Relaxed structures from a DFT study of interstitial N at the coherent interface of C54 TiSi2(001) with O-terminated α-quartz SiO2(0001)

They can include metastable forms and reference structures, such as a clean host or a free molecule. Learned potentials proposed many of the starting structures, and made any amorphous part.

A periodic cell (NO36Si53Ti19), relaxed in r2SCAN with the first 18 atoms held:
109
Lattice="7.1153 4.1324 0 -7.1577 4.1324 0 -1.769 0.4366 24.2586" pbc="T T T"
Si -3.811 5.605 0.044
Si -1.422 1.471 0.061
Si 0.935 5.606 0.055
Si -5.928 4.084 0.247
Si -1.172 4.086 0.249
Si 3.59 4.079 0.243
Si -2.284 0.858 21.632
Si -4.676 4.954 21.62
Si 0.068 4.98 21.626
O -5.15 3.595 22.317
O -0.385 3.609 22.315
O -2.787 7.751 22.315
O -2.396 1.996 22.814
O -4.781 6.104 22.794
O -0.05 6.122 22.802
Ti -5.499 3.092 24.097
Ti -0.74 3.095 24.093
Ti -3.137 7.232 24.092
Ti -0.169 0.687 2.196
Si -2.564 2.085 2.247
Si 2.198 2.077 2.242
Ti -2.569 4.818 2.196
Ti 2.19 4.816 2.192
Si -0.204 6.217 2.244
Si -4.94 3.395 2.276
Si -0.185 3.388 2.276
Si 4.573 3.388 2.274
Si -0.134 2.071 4.386
Si -2.587 3.426 4.369
Si 2.173 3.421 4.362
Ti -4.944 4.821 4.388
Ti -0.183 4.817 4.381
Ti 4.575 4.816 4.381
Si -2.533 6.201 4.386
Si 2.225 6.196 4.375
Si -0.242 7.562 4.362
Si 0.982 1.368 6.52
Ti -1.37 2.747 6.526
Ti 3.396 2.753 6.524
Si 1.045 4.14 6.5
Si -3.719 4.159 6.506
Si 5.809 4.172 6.509
Si -1.394 5.481 6.505
Si 3.348 5.481 6.503
Ti 0.996 6.891 6.491
Ti -3.685 2.738 8.609
Si -6.09 4.154 8.629
Si 0.975 5.499 8.579
Ti -1.402 6.898 8.61
Si -1.362 1.373 8.713
Ti 1.03 2.761 8.671
Si -1.344 4.144 8.651
Si 3.425 4.173 8.666
Si -3.746 5.485 8.658
Si -4.904 3.368 10.64
Si -0.072 6.379 10.64
Si 2.217 1.954 10.809
Si -0.28 3.396 10.754
Si 4.655 3.496 10.785
Ti 2.023 4.734 10.825
Ti -2.495 4.851 10.819
Ti -0.052 0.684 10.901
Si -2.72 1.824 10.885
N -0.009 4.95 11.585
Si -1.692 2.928 12.566
Si 3.299 3.021 12.567
Ti -4.982 4.367 12.779
O 2.488 4.424 13.031
O -6.945 4.647 12.957
O -2.595 4.339 13.113
O -5.045 2.795 13.833
O -0.839 2.642 13.954
O -3.069 6.745 13.963
Si 2.439 5.463 14.325
Si -0.051 1.278 14.363
Si -2.422 5.349 14.444
O -5.68 5.581 14.939
O -0.931 5.52 14.953
O 3.912 5.483 14.979
O -0.853 0.506 15.526
O 1.477 4.823 15.463
O -3.326 4.726 15.622
Si 0.032 4.984 16.145
Si 4.805 4.916 16.187
Si -4.806 5.002 16.21
O -0.477 3.573 16.732
O 4.242 3.541 16.791
O -5.372 3.617 16.763
O -2.264 1.847 17.397
O 0.003 5.999 17.398
O -4.808 6.054 17.42
Si -1.365 3.048 17.987
Si 3.327 3.053 18.033
Si 0.901 7.183 18.023
O -2.33 4.187 18.593
O 2.405 4.225 18.625
O -7.168 4.18 18.652
O -5.202 2.555 19.174
O -0.392 2.553 19.173
O -2.872 6.642 19.203
Si -7.053 5.298 19.825
Si -2.297 5.264 19.808
Si 2.461 5.317 19.823
O -5.536 5.443 20.336
O -0.793 5.464 20.34
O -3.146 1.356 20.351
O -3.167 4.792 21.075
O -7.926 4.876 21.105
O 1.584 4.861 21.09

A periodic cell (NO36Si53Ti19), relaxed in r2SCAN with the first 18 atoms held:
109
Lattice="7.1153 4.1324 0 -7.1577 4.1324 0 -1.769 0.4366 24.2586" pbc="T T T"
Si -3.811 5.605 0.044
Si -1.422 1.471 0.061
Si 0.935 5.606 0.055
Si -5.928 4.084 0.247
Si -1.172 4.086 0.249
Si 3.59 4.079 0.243
Si -2.284 0.858 21.632
Si -4.676 4.954 21.62
Si 0.068 4.98 21.626
O -5.15 3.595 22.317
O -0.385 3.609 22.315
O -2.787 7.751 22.315
O -2.396 1.996 22.814
O -4.781 6.104 22.794
O -0.05 6.122 22.802
Ti -5.499 3.092 24.097
Ti -0.74 3.095 24.093
Ti -3.137 7.232 24.092
Ti -0.163 0.701 2.191
Si -2.561 2.098 2.242
Si 2.201 2.096 2.237
Ti -2.565 4.835 2.191
Ti 2.195 4.833 2.188
Si -0.202 6.234 2.24
Si -4.936 3.406 2.273
Si -0.176 3.406 2.272
Si 4.581 3.409 2.273
Si -0.136 2.09 4.367
Si -2.592 3.448 4.358
Si 2.172 3.446 4.351
Ti -4.943 4.836 4.375
Ti -0.19 4.839 4.373
Ti 4.572 4.84 4.38
Si -2.543 6.222 4.377
Si 2.222 6.218 4.374
Si -0.243 7.58 4.36
Si 0.982 1.381 6.483
Ti -1.366 2.776 6.491
Ti 3.393 2.792 6.509
Si -3.718 4.191 6.497
Si 1.044 4.189 6.477
Si 5.81 4.203 6.515
Si -1.394 5.542 6.489
Si 3.347 5.521 6.509
Ti 0.996 6.926 6.498
Ti -3.702 2.782 8.627
Ti 1.04 2.787 8.567
Si -6.123 4.201 8.642
Si -1.418 4.19 8.572
Si 0.999 5.548 8.617
Si -3.761 5.555 8.629
Ti -1.374 6.934 8.631
Si -1.356 1.425 8.709
Si 3.447 4.201 8.668
Si -0.122 3.798 10.495
Si 2.2 2.019 10.726
Si -4.983 3.406 10.663
Si -0.118 6.192 10.726
Si 4.627 3.53 10.778
Ti -2.608 4.877 10.774
Si -2.709 1.968 10.876
Ti 2.183 4.793 10.877
Ti -0.075 0.843 10.967
N -0.252 2.812 11.842
Si 3.25 2.935 12.606
Si -1.657 2.92 12.768
Ti -5.027 4.483 12.805
O 2.473 4.438 12.993
O -7.01 4.566 13.018
O -2.397 4.425 13.104
O -4.908 2.831 13.815
O -2.931 6.867 13.948
O -1.057 2.469 14.228
Si 2.467 5.476 14.317
Si -2.373 5.44 14.444
Si -0.122 1.159 14.45
O 3.905 5.373 15.014
O -5.735 5.535 14.962
O -0.9 5.561 15.007
O 1.473 4.835 15.429
O -8.007 4.467 15.626
O -3.336 4.794 15.561
Si 4.804 4.847 16.23
Si -4.803 4.994 16.207
Si 0.061 4.988 16.175
O -5.308 3.589 16.773
O -0.448 3.579 16.761
O 4.221 3.496 16.855
O -2.245 1.832 17.391
O -4.837 6.03 17.435
O 0.052 5.989 17.436
Si -1.359 3.039 17.989
Si 0.941 7.187 18.034
Si 3.287 3.022 18.077
O -7.138 4.184 18.65
O -2.333 4.179 18.588
O 2.373 4.211 18.651
O -0.402 2.549 19.189
O -5.174 2.567 19.199
O -2.916 6.617 19.25
Si -2.303 5.241 19.818
Si -7.049 5.295 19.83
Si 2.461 5.314 19.836
O -3.139 1.344 20.346
O -5.533 5.452 20.341
O -0.797 5.455 20.34
O -3.166 4.761 21.088
O -7.923 4.866 21.108
O 1.588 4.869 21.108

A periodic cell (NO36Si53Ti19), relaxed in r2SCAN with the first 18 atoms held:
109
Lattice="7.1153 4.1324 0 -7.1577 4.1324 0 -1.769 0.4366 24.2586" pbc="T T T"
Si -3.811 5.605 0.044
Si -1.422 1.471 0.061
Si 0.935 5.606 0.055
Si -5.928 4.084 0.247
Si -1.172 4.086 0.249
Si 3.59 4.079 0.243
Si -2.284 0.858 21.632
Si -4.676 4.954 21.62
Si 0.068 4.98 21.626
O -5.15 3.595 22.317
O -0.385 3.609 22.315
O -2.787 7.751 22.315
O -2.396 1.996 22.814
O -4.781 6.104 22.794
O -0.05 6.122 22.802
Ti -5.499 3.092 24.097
Ti -0.74 3.095 24.093
Ti -3.137 7.232 24.092
Ti -0.172 0.668 2.193
Si -2.561 2.068 2.244
Si 2.196 2.058 2.24
Ti -2.571 4.798 2.192
Ti 2.188 4.799 2.188
Si -0.205 6.196 2.242
Si -4.942 3.374 2.272
Si -0.185 3.368 2.271
Si 4.571 3.368 2.268
Si -0.124 2.046 4.383
Si -2.571 3.398 4.364
Si 2.181 3.402 4.354
Ti -4.926 4.792 4.385
Ti -0.164 4.79 4.375
Ti 4.587 4.793 4.372
Si -2.513 6.166 4.375
Si 2.237 6.176 4.374
Si -0.218 7.534 4.356
Si 1.012 1.339 6.508
Ti -1.351 2.705 6.529
Ti 3.411 2.718 6.488
Si -3.698 4.111 6.504
Si 1.063 4.109 6.501
Si 5.806 4.125 6.484
Si -1.388 5.426 6.491
Si 3.36 5.452 6.496
Ti 1.007 6.85 6.499
Ti -3.67 2.701 8.628
Si -6.113 4.128 8.636
Si 3.472 4.094 8.604
Si 1.028 5.449 8.627
Si -3.764 5.454 8.611
Ti -1.319 6.823 8.563
Si -1.311 1.292 8.667
Ti 1.043 2.729 8.657
Si -1.303 4.105 8.684
Si -4.999 3.346 10.655
Si -0.053 6.162 10.733
Si -2.593 7.301 10.652
Si -2.444 2.037 10.774
Si 2.263 2.012 10.768
Si -0.027 3.716 10.847
Ti -2.657 4.724 10.777
Ti 2.396 4.766 10.82
Ti -7.312 4.687 10.953
N 4.567 4.626 11.584
Si -1.418 3.227 12.559
Ti -5.026 4.473 12.777
Si 2.849 2.922 12.862
O -6.972 4.721 12.971
O -2.481 4.5 13.082
O 2.239 4.46 13.121
O -5.051 2.887 13.843
O -2.972 6.947 13.847
O -0.904 2.677 14.017
Si -0.132 1.3 14.399
Si -2.441 5.522 14.405
Si 2.365 5.558 14.375
O 3.843 5.525 14.999
O -0.968 5.626 14.992
O -5.826 5.653 15.081
O -0.949 0.473 15.505
O -3.409 4.881 15.523
O 1.426 4.934 15.54
Si 4.735 4.93 16.189
Si -4.851 5.039 16.236
Si -0.032 5.059 16.191
O -0.535 3.633 16.742
O -5.341 3.614 16.775
O 4.166 3.556 16.789
O -2.279 1.855 17.404
O -4.815 6.033 17.496
O -0.049 6.057 17.455
Si -1.397 3.067 17.996
Si 0.905 7.215 18.04
Si 3.304 3.063 18.066
O -7.149 4.236 18.643
O -2.366 4.204 18.599
O 2.381 4.236 18.651
O -5.209 2.576 19.197
O -0.412 2.586 19.181
O -2.86 6.674 19.219
Si -7.053 5.335 19.829
Si -2.301 5.282 19.813
Si 2.455 5.334 19.839
O -5.539 5.472 20.349
O -0.793 5.462 20.34
O -3.147 1.365 20.355
O -3.168 4.802 21.079
O -7.927 4.884 21.101
O 1.588 4.871 21.109

A periodic cell (NO36Si53Ti19), relaxed in r2SCAN with the first 18 atoms held:
109
Lattice="7.1153 4.1324 0 -7.1577 4.1324 0 -1.769 0.4366 24.2586" pbc="T T T"
Si -3.811 5.605 0.044
Si -1.422 1.471 0.061
Si 0.935 5.606 0.055
Si -5.928 4.084 0.247
Si -1.172 4.086 0.249
Si 3.59 4.079 0.243
Si -2.284 0.858 21.632
Si -4.676 4.954 21.62
Si 0.068 4.98 21.626
O -5.15 3.595 22.317
O -0.385 3.609 22.315
O -2.787 7.751 22.315
O -2.396 1.996 22.814
O -4.781 6.104 22.794
O -0.05 6.122 22.802
Ti -5.499 3.092 24.097
Ti -0.74 3.095 24.093
Ti -3.137 7.232 24.092
Ti -0.172 0.685 2.198
Si -2.567 2.08 2.249
Si 2.197 2.072 2.24
Ti -2.572 4.816 2.192
Ti 2.185 4.815 2.191
Si -0.207 6.215 2.244
Si -4.945 3.395 2.279
Si -0.189 3.385 2.277
Si 4.57 3.39 2.275
Si -0.141 2.071 4.396
Si -2.592 3.422 4.369
Si 2.154 3.421 4.352
Ti -4.952 4.818 4.396
Ti -0.193 4.813 4.381
Ti 4.568 4.815 4.387
Si -2.537 6.194 4.377
Si 2.214 6.194 4.378
Si -0.245 7.556 4.366
Si 0.982 1.355 6.543
Ti -1.38 2.741 6.534
Ti 3.383 2.757 6.489
Si -3.724 4.139 6.502
Si 1.046 4.14 6.493
Si 5.804 4.164 6.511
Si -1.412 5.484 6.5
Si 3.33 5.495 6.509
Ti 0.986 6.882 6.506
Si 3.454 4.154 8.62
Si -3.721 5.523 8.58
Si 0.944 5.479 8.604
Ti -1.377 6.877 8.619
Si -1.355 1.349 8.72
Ti -3.682 2.748 8.652
Ti 0.998 2.776 8.669
Si -6.134 4.101 8.681
Si -1.34 4.143 8.678
Si -5.033 5.633 10.575
Si -4.98 3.17 10.734
Si 4.541 3.431 10.734
Si -0.115 6.156 10.735
N 1.261 3 10.832
Ti -2.673 4.807 10.77
Ti 2.208 4.758 10.752
Si -2.578 1.831 10.898
Si -0.292 3.768 10.858
Ti -7.32 4.589 10.955
Si -1.627 3.038 12.601
Si 3.177 2.837 12.716
Ti -4.959 4.413 12.797
O 2.438 4.364 12.992
O -6.926 4.713 12.959
O -2.588 4.4 13.126
O -5.03 2.78 13.812
O -2.815 6.903 13.918
O -0.842 2.664 14.002
Si 2.452 5.441 14.283
Si -0.053 1.296 14.392
Si -2.372 5.444 14.442
O -0.865 5.486 14.934
O 3.93 5.462 14.922
O -5.712 5.608 15.009
O -0.856 0.49 15.529
O 1.522 4.795 15.451
O -3.315 4.853 15.604
Si 0.083 4.969 16.144
Si 4.795 4.919 16.163
Si -4.791 5.036 16.236
O -0.441 3.574 16.749
O -5.3 3.623 16.776
O 4.224 3.559 16.792
O -2.277 1.876 17.353
O 0.051 6.009 17.376
O -4.805 6.063 17.466
Si -1.366 3.053 17.978
Si 0.935 7.194 18.015
Si 3.332 3.072 18.051
O -7.149 4.188 18.631
O -2.325 4.205 18.575
O 2.405 4.242 18.638
O -0.419 2.543 19.176
O -5.196 2.572 19.192
O -2.853 6.663 19.21
Si -7.055 5.292 19.82
Si -2.293 5.271 19.802
Si 2.462 5.331 19.836
O -5.544 5.449 20.342
O -0.789 5.459 20.337
O -3.143 1.366 20.355
O -3.171 4.794 21.064
O -7.93 4.859 21.096
O 1.587 4.866 21.1

A periodic cell (NO36Si53Ti19), relaxed in r2SCAN with the first 18 atoms held:
109
Lattice="7.1153 4.1324 0 -7.1577 4.1324 0 -1.769 0.4366 24.2586" pbc="T T T"
Si -3.811 5.605 0.044
Si -1.422 1.471 0.061
Si 0.935 5.606 0.055
Si -5.928 4.084 0.247
Si -1.172 4.086 0.249
Si 3.59 4.079 0.243
Si -2.284 0.858 21.632
Si -4.676 4.954 21.62
Si 0.068 4.98 21.626
O -5.15 3.595 22.317
O -0.385 3.609 22.315
O -2.787 7.751 22.315
O -2.396 1.996 22.814
O -4.781 6.104 22.794
O -0.05 6.122 22.802
Ti -5.499 3.092 24.097
Ti -0.74 3.095 24.093
Ti -3.137 7.232 24.092
Ti -0.156 0.713 2.193
Si -2.553 2.112 2.24
Si 2.209 2.107 2.235
Ti -2.557 4.845 2.194
Ti 2.204 4.842 2.189
Si -0.192 6.24 2.244
Si -4.927 3.417 2.271
Si -0.167 3.423 2.275
Si 4.587 3.412 2.272
Si -0.129 2.108 4.373
Si -2.575 3.462 4.364
Si 2.181 3.457 4.363
Ti -0.167 4.848 4.387
Ti 4.586 4.847 4.37
Ti -4.931 4.853 4.372
Si -2.519 6.227 4.386
Si 2.24 6.231 4.367
Si -0.225 7.592 4.357
Si 1.014 1.453 6.492
Ti -1.345 2.792 6.515
Ti 3.415 2.813 6.516
Si -3.699 4.223 6.484
Si 1.071 4.191 6.522
Si 5.827 4.22 6.499
Si -1.384 5.526 6.509
Si 3.363 5.532 6.483
Ti 1.017 6.94 6.483
Si -6.215 4.26 8.539
Ti -3.632 2.816 8.562
Si -1.294 4.187 8.65
Si 1.013 5.591 8.629
Ti -1.4 6.947 8.603
Si -1.338 1.403 8.706
Ti 1.048 2.81 8.709
Si 3.455 4.245 8.652
Si -3.774 5.565 8.654
Si -5.028 3.447 10.471
Ti -2.549 4.846 10.728
Si -0.17 6.259 10.693
Si 4.632 3.615 10.755
Si -0.051 3.785 10.817
Si -2.609 2.085 10.866
Ti 2.243 4.944 10.876
Si -4.969 6.057 10.888
Ti -7.226 4.718 10.972
N -4.234 2.535 11.814
Si -1.32 3.07 12.523
Si 3.309 3.028 12.554
Ti -4.955 3.973 12.874
O -6.936 4.503 12.982
O -2.467 4.285 13.104
O 2.425 4.353 13.115
O -3.042 6.677 13.912
O -0.694 2.601 13.982
O 1.847 6.809 14.202
Si 0.018 1.196 14.366
Si -2.358 5.308 14.425
Si 2.417 5.342 14.453
O -5.585 5.437 14.881
O -0.855 5.473 14.931
O 3.941 5.415 14.974
O -0.798 0.501 15.567
O 1.519 4.619 15.595
O -3.247 4.684 15.617
Si -4.733 4.946 16.206
Si 0.049 4.929 16.178
Si 4.844 4.89 16.2
O 4.293 3.507 16.794
O -5.282 3.593 16.837
O -0.539 3.558 16.763
O -2.287 1.814 17.416
O 0.024 5.995 17.386
O -4.785 6.054 17.365
Si -1.404 3.02 18.018
Si 3.341 3.038 18.017
Si 0.917 7.166 18.041
O -2.369 4.154 18.629
O 2.418 4.207 18.619
O -7.163 4.167 18.651
O -0.408 2.535 19.188
O -2.878 6.622 19.202
O 1.892 6.66 19.216
Si -7.052 5.281 19.828
Si -2.302 5.253 19.821
Si 2.461 5.286 19.83
O -3.145 1.344 20.349
O -5.532 5.433 20.33
O -0.791 5.455 20.334
O -3.159 4.8 21.102
O 1.585 4.829 21.097
O -7.923 4.863 21.111

A periodic cell (NO36Si53Ti19), relaxed in r2SCAN with the first 18 atoms held:
109
Lattice="7.1153 4.1324 0 -7.1577 4.1324 0 -1.769 0.4366 24.2586" pbc="T T T"
Si -3.811 5.605 0.044
Si -1.422 1.471 0.061
Si 0.935 5.606 0.055
Si -5.928 4.084 0.247
Si -1.172 4.086 0.249
Si 3.59 4.079 0.243
Si -2.284 0.858 21.632
Si -4.676 4.954 21.62
Si 0.068 4.98 21.626
O -5.15 3.595 22.317
O -0.385 3.609 22.315
O -2.787 7.751 22.315
O -2.396 1.996 22.814
O -4.781 6.104 22.794
O -0.05 6.122 22.802
Ti -5.499 3.092 24.097
Ti -0.74 3.095 24.093
Ti -3.137 7.232 24.092
Ti -0.177 0.674 2.19
Si -2.57 2.07 2.244
Si 2.19 2.066 2.238
Ti -2.58 4.804 2.196
Ti 2.182 4.803 2.186
Si -0.211 6.196 2.243
Si -4.949 3.377 2.272
Si -0.194 3.375 2.276
Si 4.568 3.378 2.27
Si -0.245 7.541 4.348
Si -0.136 2.055 4.386
Si -2.595 3.407 4.368
Si 2.157 3.407 4.356
Ti -4.956 4.803 4.379
Ti -0.194 4.799 4.385
Ti 4.565 4.799 4.379
Si -2.559 6.185 4.378
Si 2.219 6.181 4.37
Si 0.956 1.305 6.527
Ti -1.387 2.73 6.52
Ti 3.372 2.743 6.511
Si -3.739 4.138 6.492
Si 1.033 4.105 6.498
Si 5.826 4.147 6.494
Si -1.418 5.512 6.488
Si 3.33 5.456 6.503
Ti 0.982 6.85 6.484
Ti -3.705 2.728 8.61
Si -6.057 4.024 8.639
Si -1.433 4.237 8.578
Si 0.968 5.444 8.607
Si -3.825 5.472 8.62
Ti -1.399 6.919 8.645
Si -1.514 1.326 8.732
Ti 0.959 2.685 8.679
Si 3.371 4.141 8.675
N -0.485 2.004 10.048
Si -4.992 3.189 10.736
Ti -2.61 4.838 10.735
Si -0.134 6.045 10.668
Si 4.477 3.477 10.781
Si -0.298 3.623 10.829
Si -4.886 6.068 10.799
Ti 2.07 4.625 10.858
Si -2.949 2.025 11.017
Ti -7.19 4.552 10.997
Si -1.583 3.079 12.647
Si 3.176 2.914 12.739
Ti -4.899 4.478 12.799
O -6.924 4.633 12.986
O -2.506 4.442 13.146
O 2.398 4.396 13.085
O -4.961 2.847 13.853
O -0.824 2.631 14.039
O -2.848 6.927 13.967
Si 2.472 5.506 14.342
Si -0.036 1.256 14.4
Si -2.351 5.477 14.466
O -0.844 5.538 14.96
O 3.962 5.473 14.952
O -5.673 5.58 14.976
O 1.546 4.882 15.526
O -0.824 0.477 15.564
O -3.283 4.854 15.623
Si 4.825 4.925 16.19
Si -4.768 5.035 16.233
Si 0.089 5.016 16.181
O -5.286 3.633 16.796
O -0.43 3.61 16.766
O 4.248 3.568 16.819
O -2.244 1.885 17.375
O 0.03 6.046 17.419
O -4.807 6.085 17.445
Si -1.353 3.078 17.991
Si 0.938 7.223 18.036
Si 3.328 3.084 18.056
O -7.142 4.227 18.636
O -2.328 4.22 18.579
O 2.4 4.259 18.633
O -5.197 2.591 19.214
O -0.409 2.58 19.199
O -2.876 6.669 19.229
Si -7.052 5.322 19.831
Si -2.298 5.281 19.81
Si 2.46 5.34 19.839
O -5.538 5.465 20.347
O -0.793 5.47 20.344
O -3.143 1.367 20.356
O -3.169 4.79 21.071
O -7.927 4.87 21.101
O 1.586 4.866 21.1

A periodic cell (NO36Si53Ti19), relaxed in r2SCAN with the first 18 atoms held:
109
Lattice="7.1153 4.1324 0 -7.1577 4.1324 0 -1.769 0.4366 24.2586" pbc="T T T"
Si -3.811 5.605 0.044
Si -1.422 1.471 0.061
Si 0.935 5.606 0.055
Si -5.928 4.084 0.247
Si -1.172 4.086 0.249
Si 3.59 4.079 0.243
Si -2.284 0.858 21.632
Si -4.676 4.954 21.62
Si 0.068 4.98 21.626
O -5.15 3.595 22.317
O -0.385 3.609 22.315
O -2.787 7.751 22.315
O -2.396 1.996 22.814
O -4.781 6.104 22.794
O -0.05 6.122 22.802
Ti -5.499 3.092 24.097
Ti -0.74 3.095 24.093
Ti -3.137 7.232 24.092
Ti -0.172 0.695 2.194
Si -2.568 2.092 2.243
Si 2.194 2.086 2.237
Ti -2.573 4.826 2.194
Ti 2.186 4.822 2.188
Si -0.208 6.221 2.243
Si -4.943 3.401 2.272
Si -0.186 3.402 2.278
Si 4.571 3.394 2.272
Si -0.162 2.083 4.383
Si -2.607 3.436 4.362
Si 2.151 3.434 4.355
Ti -4.966 4.832 4.38
Ti -0.21 4.832 4.389
Ti 4.556 4.823 4.375
Si -2.555 6.211 4.386
Si 2.204 6.205 4.362
Si -0.265 7.574 4.359
Si 0.958 1.382 6.498
Ti -1.391 2.771 6.522
Ti 3.362 2.772 6.513
Si -3.738 4.178 6.486
Si 1.024 4.157 6.492
Si 5.778 4.174 6.513
Si -1.434 5.516 6.525
Si 3.33 5.508 6.473
Ti 0.974 6.902 6.473
Ti -3.701 2.767 8.57
Si -6.174 4.148 8.576
Si 3.365 4.202 8.615
Si -3.788 5.521 8.649
Si 0.959 5.528 8.581
Si -1.394 1.398 8.678
Ti 0.975 2.788 8.655
Si -1.379 4.177 8.686
Ti -1.427 6.911 8.665
Si -4.982 3.355 10.54
Si 2.053 1.894 10.647
Si 4.563 3.732 10.712
Si -0.093 6.145 10.68
Ti -0.162 0.605 10.826
Si -2.615 2.027 10.85
Si -0.136 3.645 10.773
Ti 2.175 4.901 10.797
Ti -2.739 4.811 10.893
N -4.342 5.865 12.216
Si -1.399 3.087 12.539
Si 3.602 3.163 12.678
Ti -5.259 4.185 12.765
O -7.143 4.616 12.942
O 2.531 4.393 13.062
O -2.216 4.492 13.068
O -5.108 2.705 13.898
O -0.752 2.667 14.007
O -2.711 6.921 14.024
Si -0.066 1.257 14.379
Si -2.241 5.428 14.435
Si 2.481 5.407 14.387
O -5.648 5.453 14.836
O -0.778 5.529 15.039
O 3.972 5.494 14.982
O 1.585 4.721 15.548
O -3.262 4.778 15.504
O -0.803 0.54 15.609
Si -4.736 4.99 16.135
Si 0.14 4.946 16.228
Si 4.836 4.936 16.224
O -5.258 3.616 16.765
O -0.427 3.555 16.794
O 4.282 3.561 16.819
O -4.785 6.082 17.315
O -2.277 1.878 17.421
O 0.121 5.988 17.453
Si -1.36 3.057 18.023
Si 3.32 3.06 18.017
Si 0.99 7.213 18.029
O -7.108 4.205 18.626
O -2.322 4.215 18.587
O 2.393 4.231 18.611
O -5.135 2.591 19.2
O -0.414 2.554 19.223
O -2.91 6.639 19.207
Si -7.047 5.293 19.834
Si -2.302 5.278 19.816
Si 2.47 5.317 19.82
O -3.134 1.338 20.342
O -5.531 5.454 20.338
O -0.799 5.48 20.347
O -7.925 4.846 21.101
O -3.167 4.787 21.078
O 1.58 4.862 21.076

A slab (NO36Si53Ti19, net moment 0.1 μB), relaxed in r2SCAN with the first 18 atoms held:
109
Lattice="7.1153 4.1324 0 -7.1577 4.1324 0 0 0 37.04" pbc="T T F"
Si -4.676 4.954 15.169
Si 0.068 4.98 15.175
Si 4.831 4.99 15.181
O -5.15 3.595 15.866
O -0.385 3.609 15.864
O 4.371 3.619 15.863
O 2.377 1.972 16.343
O -2.396 1.996 16.363
O -0.05 6.122 16.351
Ti -0.74 3.095 17.642
Ti 4.021 3.1 17.641
Ti 1.616 7.224 17.646
Si -3.191 1.908 17.869
Si 1.578 1.91 17.852
Si -0.834 6.043 17.862
Si -0.539 0.388 18.054
Si -2.941 4.523 18.057
Si 1.821 4.516 18.051
N 3.312 4.731 5.426
O 4.278 5.289 5.571
O -0.01 0.535 6.409
O 2.118 5.199 6.441
O -2.916 5.409 6.532
O 4.102 2.706 7.26
Si -6.75 4.359 7.94
Si 2.209 5.77 7.939
O 1.333 7.166 7.97
Si -2.469 5.572 8.084
O -0.943 5.507 8.521
O 3.769 5.766 8.479
O 1.331 1.329 8.712
O 6.11 4.447 8.789
O 1.488 4.821 9.059
O -3.304 4.864 9.252
Si 4.754 4.98 9.511
Si 0.04 5.002 9.71
Si -4.794 5.028 9.861
O 4.114 3.636 10.18
O -0.454 3.61 10.32
O -5.165 3.62 10.546
O -2.158 1.803 10.817
O 0.021 6.058 10.944
O 2.339 1.976 11.051
Si -1.369 3.023 11.5
Si 3.357 3.125 11.514
Si 0.927 7.187 11.642
O -2.355 4.14 12.146
O -0.015 0.057 12.22
O 2.452 4.267 12.201
O 4.378 2.542 12.64
O -0.444 2.549 12.746
O 1.817 6.678 12.89
Si -2.294 5.279 13.296
Si 0.089 1.174 13.377
Si 2.45 5.308 13.421
O 1.593 1.332 13.924
O -0.797 5.447 13.895
O 3.96 5.514 13.937
O -3.176 4.857 14.595
O -0.767 0.738 14.681
O 1.598 4.81 14.703
Ti -4.344 5.244 20.01
Ti 0.414 5.242 20.006
Ti 5.173 5.244 20.01
Si -4.335 2.508 20.064
Si 0.426 2.506 20.058
Si -1.963 3.817 20.088
Si 2.793 3.819 20.091
Si -1.978 6.642 20.061
Si 0.395 7.95 20.087
Ti 0.443 1.105 22.205
Si -1.912 2.487 22.199
Si 2.848 2.49 22.207
Si -4.375 3.848 22.185
Si 0.394 3.847 22.175
Si 5.143 3.854 22.181
Ti -1.968 5.242 22.205
Ti 2.792 5.242 22.211
Si 0.448 6.62 22.2
Si -0.798 1.753 24.316
Ti -3.145 3.182 24.327
Ti 1.607 3.162 24.33
Si -0.733 4.568 24.305
Si 4.02 4.567 24.335
Si -3.198 5.905 24.347
Ti -0.789 7.299 24.318
Si -5.491 4.561 24.351
Si 1.568 5.926 24.35
Si -0.681 0.407 26.447
Ti -0.797 3.183 26.413
Si -0.796 5.894 26.438
Si 1.629 1.785 26.498
Ti 4.009 3.17 26.488
Si -3.142 4.559 26.519
Si 1.631 4.55 26.456
Si 3.934 5.935 26.45
Ti 1.603 7.307 26.552
Ti -1.911 1.151 28.509
Si 0.354 2.499 28.46
Si -1.922 4.013 28.594
Si 2.781 3.955 28.575
Ti 0.45 5.211 28.608
Si -1.785 6.582 28.566
Ti -4.371 5.263 28.711
Si 2.832 6.479 28.677
Si 0.331 7.978 28.77
Si -2.783 2.837 30.419
Si 1.568 3.127 30.377
Ti -0.321 1.445 30.552
